Relaxed structures: amorphous B49H35C16 at 1.580 g/cm³

A learned potential made each cell by melting and quenching, and DFT then relaxed it at 0 K.

A cell of the glass, at a fixed density (B64C21H46), relaxed in r2SCAN+rVV10:
131
Lattice="10.1346 0 0 0 10.1346 0 0 0 10.1346" pbc="T T T"
C 2.145 2.3 0.168
H 7.055 0.608 0.309
H 9.711 6.45 0.34
H 0.498 0.91 0.423
B 7.578 7.479 0.415
C 8.133 0.579 0.496
H 2.986 1.676 0.491
H 8.43 1.631 0.62
B 3.339 6.869 0.598
H 8.57 8.067 0.656
B 6.016 8.044 0.833
H 3.329 9.982 0.851
B 9.969 4.818 1.332
B 6.016 5.014 1.314
B 2.375 5.549 1.317
B 4.965 6.414 1.291
H 0.287 9.05 1.271
B 2.199 3.338 1.359
H 4.238 2.579 1.529
B 6.755 6.659 1.717
C 1.311 4.634 1.884
B 8.51 10.109 1.883
C 3.603 3.303 2.064
H 8.489 3.474 2.06
B 4.41 4.678 2.249
C 3.584 6.245 2.161
C 9.888 9.39 2.167
C 8.78 4.505 2.354
B 5.935 8.091 2.413
B 7.353 5.205 2.461
H 6.537 0.649 2.719
H 0.423 10.077 2.704
H 9.761 8.531 2.833
H 3.081 9.547 2.818
B 5.995 4.214 2.929
H 6.149 3.033 3.003
C 7.535 0.346 3.052
H 0.554 2.094 3.138
B 6.405 6.832 3.384
H 7.982 1.232 3.535
B 3.465 2.61 3.511
B 1.174 4.567 3.487
H 3.144 1.466 3.598
B 3.577 7.076 3.564
B 9.571 4.36 3.717
B 3.454 8.895 3.731
H 0.043 6.894 3.843
B 5.041 8.091 3.823
H 7.436 9.762 3.867
B 0.563 2.964 3.958
B 4.799 4.559 4.139
B 6.381 5.384 4.297
B 0.216 5.818 4.341
B 2.068 3.629 4.721
B 4.886 6.501 4.662
B 2.557 7.843 4.713
C 3.805 3.478 4.773
H 9.689 10.035 4.82
H 5.242 0.335 4.858
H 8.727 8.561 4.939
B 4.7 9.416 4.944
H 8.356 2.484 5.025
B 9.29 3.213 5.004
B 1.802 5.331 4.975
B 9.032 4.978 5.25
B 3.11 6.371 5.208
C 7.568 5.584 5.491
B 5.534 7.977 5.517
B 3.013 9.281 5.454
C 9.315 9.282 5.516
H 7.674 6.667 5.595
H 2.361 0.107 5.677
B 0.704 2.695 5.676
H 6.669 8.083 5.825
H 0.038 8.731 5.908
B 0.399 5.606 6.07
H 7.557 0.197 6.234
H 0.848 1.63 6.165
B 4.111 3.269 6.285
B 1.468 4.156 6.28
B 4.485 6.793 6.368
B 2.842 7.719 6.446
B 9.794 3.988 6.518
B 4.313 8.667 6.538
B 6.645 5.039 6.583
C 8.492 9.917 6.623
H 7.076 2.345 6.763
H 9.034 0.6 7.108
H 2.635 1.439 7.238
B 5.339 4.045 7.163
H 1.122 9.797 7.239
B 6.988 3.381 7.337
C 5.346 5.749 7.288
B 0.566 6.712 7.429
H 8.231 9.187 7.395
B 3.075 2.51 7.504
H 4.597 9.255 7.524
B 0.945 5.001 7.615
B 8.591 4.054 7.717
C 1.788 7.716 7.698
B 2.376 4.057 7.792
H 9.622 7.108 7.77
C 1.244 9.161 8.125
H 8.203 6.111 8.343
H 0.199 9.017 8.448
H 6.496 8.715 8.491
H 3.811 2.369 8.575
B 4.807 4.825 8.621
B 5.914 3.459 8.766
B 5.743 6.289 8.769
H 0.454 1.699 8.996
B 7.593 3.645 8.98
C 3.284 4.655 8.991
B 2.577 7.249 8.957
B 2.857 3.117 9.144
B 8.507 5.149 9.21
B 0.959 5.489 9.215
B 1.881 10.084 9.239
H 5.515 2.486 9.321
B 7.314 6.344 9.308
B 6.399 7.85 9.294
H 4.031 0.001 9.399
H 8.26 2.785 9.477
H 8.648 0.207 9.743
C 1.137 1.271 9.741
C 2.475 5.759 9.728
B 6.468 4.832 9.787
B 4.817 7.361 9.905
C 3.391 8.139 9.869
C 9.805 5.42 10.043
C 3.219 9.631 9.952

A cell of the glass, at a fixed density (B64C21H46), relaxed in r2SCAN+rVV10:
131
Lattice="10.1346 0 0 0 10.1346 0 0 0 10.1346" pbc="T T T"
B 8.086 6.125 0.045
B 5.065 6.294 0.01
C 1.883 0.075 0.102
B 3.667 7.481 0.058
H 8.999 2.013 0.224
H 9.675 9.536 0.223
H 3.662 2.009 0.292
H 1.566 9.183 0.251
H 2.928 0.123 0.391
B 2.224 6.585 0.444
C 6.535 6.769 0.468
H 3.823 8.568 0.504
B 9.478 8.442 0.634
B 4.344 4.732 0.717
H 1.311 0.704 0.797
B 2.599 4.929 0.827
B 6.591 1.314 0.936
C 0.166 4.593 0.907
B 6.782 3.171 0.97
H 1.315 7.152 0.959
B 8.218 2.036 1.122
H 9.4 3.967 1.213
H 10.056 5.59 1.277
B 3.666 6.233 1.298
H 1.566 3.02 1.427
C 7.427 6.106 1.474
C 1.426 4.098 1.598
H 9.718 8.174 1.768
H 8.227 9.613 1.788
B 5.331 3.99 1.899
B 7.815 0.568 1.976
B 6.997 4.731 2.046
B 5.641 2.313 2.119
B 8.123 3.39 2.179
H 7.946 6.744 2.196
H 3.851 6.561 2.424
B 6.17 0.687 2.537
H 3.087 8.97 2.582
H 5.508 9.863 2.735
H 2.938 0.599 2.759
B 8.76 1.835 2.769
H 9.898 1.673 3.034
H 0.954 6.708 2.998
B 1.435 4.495 3.105
C 2.79 9.772 3.258
B 5.927 4.774 3.43
B 5.035 3.299 3.461
H 1.739 9.654 3.524
C 7.53 0.985 3.557
B 7.661 4.322 3.61
C 1.219 5.914 3.695
H 2.409 2.578 3.817
H 5.519 5.806 3.839
H 9.41 8.078 3.756
B 6.069 1.862 3.937
H 3.987 3.144 3.961
C 1.666 3.33 4.087
H 8.471 5.016 4.135
H 2.13 6.226 4.228
H 3.398 9.728 4.161
B 7.868 2.568 4.253
B 6.419 3.517 4.521
H 0.469 5.851 4.496
H 0.31 0.799 4.707
H 5.403 1.265 4.702
B 9.036 8.705 4.686
B 7.978 10.092 4.705
H 6.654 7.742 5.043
B 9.629 0.115 5.213
C 1.031 3.094 5.252
B 7.456 8.536 5.422
C 8.458 2.527 5.734
H 6.311 3.786 5.786
H 2.635 8.551 5.991
B 8.381 0.989 6.095
B 9.924 2.973 6.073
B 0.067 8.912 6.057
B 6.921 10.08 6.133
H 5.779 0.259 6.204
H 2.956 0.627 6.219
H 3.805 6.72 6.274
H 3.84 2.114 6.431
B 8.861 7.947 6.442
B 1.662 2.34 6.462
B 1.584 8.434 6.522
B 7.479 3.396 6.625
B 0.378 7.265 6.736
C 2.962 1.567 6.79
H 4.417 3.895 6.905
H 1.809 4.886 7.07
B 9.319 6.229 7.102
B 7.535 8.878 7.169
B 9.431 10.11 7.172
B 7.946 5.168 7.312
B 3.814 6.327 7.394
C 7.848 0.282 7.48
C 0.488 2.561 7.513
H 5.582 2.786 7.654
B 4.199 4.671 7.776
C 6.731 6.168 7.772
B 0.957 9.57 7.762
B 2.574 5.238 7.921
C 6.594 2.607 8.024
B 6.917 7.641 7.971
B 0.507 1.06 8.073
B 1.254 7.918 8.125
B 5.26 5.906 8.188
C 3.047 1.244 8.29
B 7.77 3.637 8.303
H 4.917 8.376 8.341
H 3.795 0.45 8.433
B 6.939 1.128 8.437
B 9.798 7.312 8.436
H 8.726 3.032 8.633
B 0.46 3.56 8.564
B 4.371 7.349 8.684
C 1.728 0.566 8.806
B 9.244 5.596 8.807
B 2.512 6.945 8.772
B 7.485 5.133 8.981
B 3.277 2.405 9.342
B 3.25 4.097 9.325
B 5.052 4.609 9.332
B 6.504 3.702 9.448
B 1.844 5.314 9.413
C 0.3 4.708 9.498
H 5.151 0.702 9.571
B 7.339 7.586 9.599
C 6.229 0.573 9.718
C 8.911 7.45 9.732
H 6.394 9.635 9.876

A cell of the glass, at a fixed density (B66C21H46), relaxed in r2SCAN+rVV10:
133
Lattice="10.2078 0 0 0 10.2078 0 0 0 10.2078" pbc="T T T"
B 1.136 8.475 0.039
B 1.629 2.727 0.211
H 4.84 4.414 0.196
H 10.203 5.935 0.266
B 1.014 0.031 0.432
B 0.136 3.682 0.408
H 6.249 2.302 0.509
B 1.768 4.413 0.458
H 3.704 8.543 0.668
C 3.254 7.56 0.807
H 6.257 7.77 0.897
H 6.375 4.789 0.97
C 5.438 4.239 1.094
C 1.835 7.51 1.132
C 5.665 2.755 1.32
H 4.715 2.216 1.39
H 8.47 3.159 1.405
H 8.292 6.245 1.381
H 3.885 6.903 1.407
B 10.086 0.683 1.489
B 1.475 1.565 1.47
C 9.484 3.445 1.725
H 4.899 4.689 1.934
B 1.909 4.958 2.014
C 6.26 7.963 1.982
H 6.209 2.575 2.25
C 1.552 6.557 2.222
H 5.258 8.278 2.271
B 10.194 2.188 2.412
H 6.43 6.967 2.433
C 7.293 8.957 2.372
H 4.691 0.2 2.527
B 8.656 6.112 2.51
B 8.764 8.661 2.531
C 9.858 9.704 2.484
B 9.336 4.55 2.821
H 2.367 6.754 2.946
B 1.624 2.421 2.981
B 9.283 0.808 3.087
B 0.259 6.362 3.16
H 2.93 8.757 3.233
B 6.849 10.206 3.158
C 1.84 3.998 3.279
C 9.128 7.356 3.301
C 5.329 0.283 3.413
H 6.778 4.609 3.468
H 4.152 3.56 3.618
B 0.653 9.999 3.628
B 7.889 4.95 3.707
B 2.05 0.908 3.814
C 7.948 0.865 3.889
H 5.123 1.241 3.896
B 0.538 4.689 3.934
B 0.503 1.523 4.05
B 3.18 4.129 4.033
B 2.282 9.346 4.025
H 7.602 1.887 4.092
H 4.98 9.704 4.1
H 4.088 6.941 4.264
B 9.155 4.106 4.407
B 8.218 6.819 4.602
B 10.022 7.531 4.632
H 7.227 7.44 4.808
B 0.743 6.09 4.926
B 0.723 8.904 4.938
H 5.698 5.083 5.105
C 8.514 0.236 5.237
B 10.127 0.33 5.254
B 3.743 6.508 5.32
H 8.256 9.378 5.273
B 2.747 0.274 5.392
C 3.308 4.907 5.359
B 8.312 5.272 5.399
B 1.339 1.434 5.622
B 10.059 4.784 5.598
C 2.24 8.923 5.583
H 3.816 0.548 5.795
B 2.152 6.109 5.809
H 8.208 2.631 5.872
H 6.5 2.949 5.932
B 4.815 5.242 5.87
B 9.49 6.484 5.931
H 7.245 5.179 6.034
H 8.02 0.679 6.1
B 1.237 9.971 6.328
B 2.895 7.632 6.379
C 7.411 2.969 6.545
B 2.542 4.209 6.627
H 5.649 7.605 6.72
H 4.92 2.077 6.832
B 1.614 2.698 6.756
H 4.996 4.334 6.762
B 4.706 6.892 6.86
B 0.678 4.235 6.976
B 7.711 4.404 7.153
B 9.301 5.101 7.241
H 7.298 2.22 7.333
H 9.475 2.176 7.258
B 1.847 5.506 7.48
B 5.196 5.243 7.661
B 9.52 6.802 7.701
C 4.408 1.995 7.794
B 0.137 2.8 7.757
B 3.141 2.945 7.835
H 4.152 0.944 7.921
B 1.02 9.611 7.927
B 3.569 7.823 8.075
B 3.269 4.693 8.186
C 6.628 4.879 8.235
H 8.416 6.954 8.169
B 0.383 5.471 8.358
H 4.336 8.693 8.365
H 8.046 0.422 8.474
B 1.61 2.253 8.538
B 0.321 8.037 8.488
H 5.126 2.258 8.576
B 4.274 6.293 8.599
B 1.98 8.342 8.613
H 6.55 4.001 8.894
H 6.974 5.701 8.865
B 9.807 9.436 9.017
B 0.874 0.696 9.059
B 2.022 5.536 9.261
B 0.192 2.297 9.398
B 2.632 3.652 9.394
B 2.203 9.873 9.439
C 8.489 10.175 9.363
H 5.028 6.328 9.518
B 2.846 7.011 9.529
H 3.322 0.015 9.639
C 0.39 5.098 9.897
B 9.614 0.843 10.046
H 7.755 9.682 9.997

A cell of the glass, at a fixed density (B64C21H46), relaxed in r2SCAN+rVV10:
131
Lattice="10.1346 0 0 0 10.1346 0 0 0 10.1346" pbc="T T T"
B 6.429 4.608 0.075
H 1.064 5.985 0.142
B 6.771 6.271 0.066
H 3.991 2.592 0.198
B 8.11 5.225 0.184
H 3.778 7.345 0.186
C 6.813 1.632 0.542
B 8.144 9.147 0.646
B 9.273 0.342 0.889
B 8.473 1.909 0.991
B 4.4 7.666 1.136
B 5.534 9.16 1.141
H 0.889 3.744 1.226
B 6.104 7.329 1.177
B 7.601 0.471 1.331
H 2.773 9.524 1.33
B 5.769 2.446 1.415
C 5.919 3.969 1.453
H 0.079 0.286 1.587
B 8.716 4.792 1.65
B 7.22 8.424 1.87
B 3.757 9.108 1.86
B 0.066 4.045 2.036
H 0.126 6.73 2.06
B 8.727 3.095 2.176
B 7.259 4.092 2.398
B 4.813 4.697 2.354
B 5.125 6.567 2.391
C 4.785 1.746 2.486
H 2.603 2.06 2.523
B 4.848 0.132 2.603
H 7.293 0.63 2.633
C 3.561 2.579 2.621
B 9.814 5.746 2.568
B 6.484 9.759 2.648
B 6.831 7.007 2.727
B 3.763 7.606 2.778
C 3.565 3.948 2.894
B 8.021 5.835 3.041
H 2.775 6.984 3.069
H 0.912 0.165 3.157
H 5.448 2.091 3.313
B 9.935 3.025 3.512
H 9.323 0.073 3.56
B 0.645 4.636 3.607
B 3.952 9.133 3.596
B 6.97 8.463 3.657
B 2.376 4.565 3.792
C 7.012 4.701 3.828
C 0.174 0.34 3.942
B 5.553 5.452 3.857
B 5.277 7.62 3.921
B 8.039 3.242 3.955
B 5.576 9.48 4.095
B 9.614 5.817 4.316
H 3.075 9.484 4.308
C 0.296 1.775 4.42
H 2.454 1.513 4.464
H 7.859 8.517 4.45
H 0.424 9.778 4.741
B 9.555 4.189 4.832
H 7.485 0.857 4.916
B 8.036 5.212 4.876
C 5.028 6.388 4.941
H 9.928 6.724 5.022
C 1.657 1.886 5.11
B 7.592 2.018 5.111
H 5.704 10.038 5.132
B 9.259 2.495 5.221
C 2.818 4.958 5.225
H 5.417 2.528 5.272
B 3.5 6.35 5.343
H 1.907 2.889 5.428
H 1.8 7.723 5.376
H 3.581 4.239 5.538
B 6.399 2.99 5.79
H 1.969 4.936 5.907
H 8.866 9.638 5.926
H 1.673 1.246 5.998
C 2.682 7.516 5.996
H 3.208 8.456 6.158
C 7.44 5.553 6.337
B 5.755 6.079 6.277
B 9.463 3.655 6.565
H 0.179 0.181 6.67
B 8.016 2.538 6.735
B 6.31 4.389 6.725
C 9.478 9.63 6.828
H 9.901 8.627 6.94
H 2.29 7.165 6.959
B 7.096 6.946 7.058
H 1.525 3.662 7.209
B 7.968 4.442 7.45
H 3.868 4.716 7.432
H 6.161 9.855 7.364
H 5.054 2.239 7.51
C 0.503 3.759 7.563
B 4.969 5.119 7.553
B 5.322 6.86 7.723
H 4.517 7.734 7.709
H 2.968 1.022 7.905
B 7.903 1.508 8.1
B 8.662 10.089 8.085
B 6.877 0.082 8.247
C 7.815 7.618 8.221
H 0.336 2.919 8.279
B 5.947 4.009 8.517
B 0.182 4.913 8.55
C 5.265 2.528 8.555
C 8.765 5.04 8.769
H 1.01 6.909 8.811
H 3.256 3.279 8.923
B 6.464 7.098 8.895
C 3.19 1.12 8.974
H 2.244 5.649 8.987
B 6.384 1.515 9.074
B 8.182 6.445 9.106
B 7.775 8.98 9.059
H 0.213 1.695 9.2
C 3.894 2.446 9.247
B 5.375 5.641 9.172
C 1.199 5.895 9.193
H 3.815 0.268 9.258
B 7.71 3.919 9.264
B 9.284 1.218 9.428
H 0.24 8.9 9.427
H 2.25 1.037 9.525
B 7.898 2.351 9.583
B 9.374 9.52 9.608
H 4.358 5.738 9.767
B 6.493 10.012 10.071

A cell of the glass, at a fixed density (B64C21H46), relaxed in r2SCAN+rVV10:
131
Lattice="10.1346 0 0 0 10.1346 0 0 0 10.1346" pbc="T T T"
H 0.753 6.501 0.016
B 3.257 4.702 0.216
C 4.728 4.052 0.314
H 1.754 0.346 0.358
H 0.242 4.85 0.382
H 7.235 0.704 0.478
B 3.811 2.726 0.529
H 7.461 3.213 0.784
C 2.662 10.069 0.811
H 6.254 8.092 1.04
H 2.53 9.002 0.999
H 9.009 1.87 1.215
C 9.888 2.426 1.439
B 4.556 5.168 1.391
H 5.023 6.451 1.375
H 9.876 10 1.537
H 0.037 8.251 1.557
C 0.752 3.077 1.66
H 7.435 6.496 1.66
H 5.179 9.8 1.733
B 2.864 5.292 1.805
H 2.24 6.309 1.817
C 3.264 2.322 1.924
B 2.136 3.643 1.937
H 7.007 4.864 1.983
B 2.993 0.793 2.074
C 9.798 9.095 2.135
H 9.775 5.604 2.238
H 8.753 8.914 2.399
C 7.014 5.857 2.453
B 5.5 6.283 2.675
B 4.729 9.505 2.78
H 2.404 7.929 2.951
H 0.263 9.208 3.04
B 4.25 5.053 3.074
B 3.099 2.976 3.261
C 9.621 5.918 3.281
H 10.026 6.933 3.346
C 3.456 0.031 3.361
B 2.561 4.673 3.429
B 3.337 8.518 3.384
B 4.958 7.967 3.502
B 8.085 5.831 3.599
H 6.688 2.823 3.716
H 9.562 3.012 3.686
B 4.086 3.847 4.214
B 0.249 4.943 4.223
H 2.058 2.161 4.283
B 4.852 6.134 4.358
B 5.55 9.197 4.404
H 9.7 0.513 4.52
H 7.767 6.773 4.481
H 7.36 0.76 4.63
C 9.555 3.634 4.602
C 1.714 5.281 4.587
B 8.087 4.072 4.674
C 6.827 3.11 4.78
B 3.051 9.708 4.798
B 4.024 8.273 5.032
B 5.575 4.036 5.147
H 1.742 9.348 5.064
B 7.559 5.741 5.239
B 6.463 0.13 5.306
H 5.686 1.165 5.442
B 1.67 1.932 5.438
C 6.013 5.581 5.388
C 3.834 6.74 5.402
B 0.098 0.954 5.488
B 2.221 6.468 5.478
B 6.922 1.77 5.573
H 8.996 7.914 5.703
B 10.099 2.697 5.765
B 1.589 0.189 5.877
B 2.36 4.574 5.87
B 4.014 3.823 6
B 4.098 9.653 6.216
H 9.518 5.427 6.314
B 5.208 6.586 6.372
B 3.037 0.877 6.497
B 1.356 3.416 6.526
C 8.559 5.937 6.478
B 3.704 5.496 6.56
B 2.906 2.616 6.698
B 5.309 4.824 6.719
C 8.887 7.459 6.701
C 1.527 6.97 6.816
B 6.651 9.479 6.847
B 0.324 0.075 7.02
B 7.558 1.062 6.982
B 9.397 1.452 6.954
B 5.989 7.803 7.29
H 9.92 9.199 7.284
H 8.161 5.498 7.397
B 0.176 7.498 7.39
H 2.28 7.594 7.36
B 0.028 2.919 7.541
B 2.193 5.684 7.494
B 7.723 8.201 7.535
B 1.943 0.093 7.644
H 6.002 4.543 7.642
B 5.072 9.334 7.582
H 5.017 2.597 7.709
B 1.706 2.867 8.075
B 2.761 1.552 8.208
H 9.532 3.708 8.155
H 2.214 9.215 8.2
B 7.7 9.999 8.158
B 6.06 0.683 8.345
B 0.722 1.336 8.308
H 0.258 7.8 8.54
C 5.229 2.097 8.66
B 6.83 7.361 8.782
B 5.161 7.999 8.797
H 1.928 3.62 9.039
H 9.952 5.597 8.979
H 7.076 6.229 9.03
H 4.19 7.343 9.041
B 2.038 5.067 9.141
H 7.982 2.87 9.274
B 7.908 8.67 9.298
H 0.312 1.076 9.39
C 3.873 1.728 9.382
B 5.186 9.619 9.402
B 5.806 3.295 9.574
C 0.613 5.499 9.724
B 6.903 10.085 9.749
H 7.667 4.537 9.813
C 7.321 3.502 9.868
H 8.929 8.48 9.862
B 3.861 0.313 9.983
B 6.332 8.454 10.054
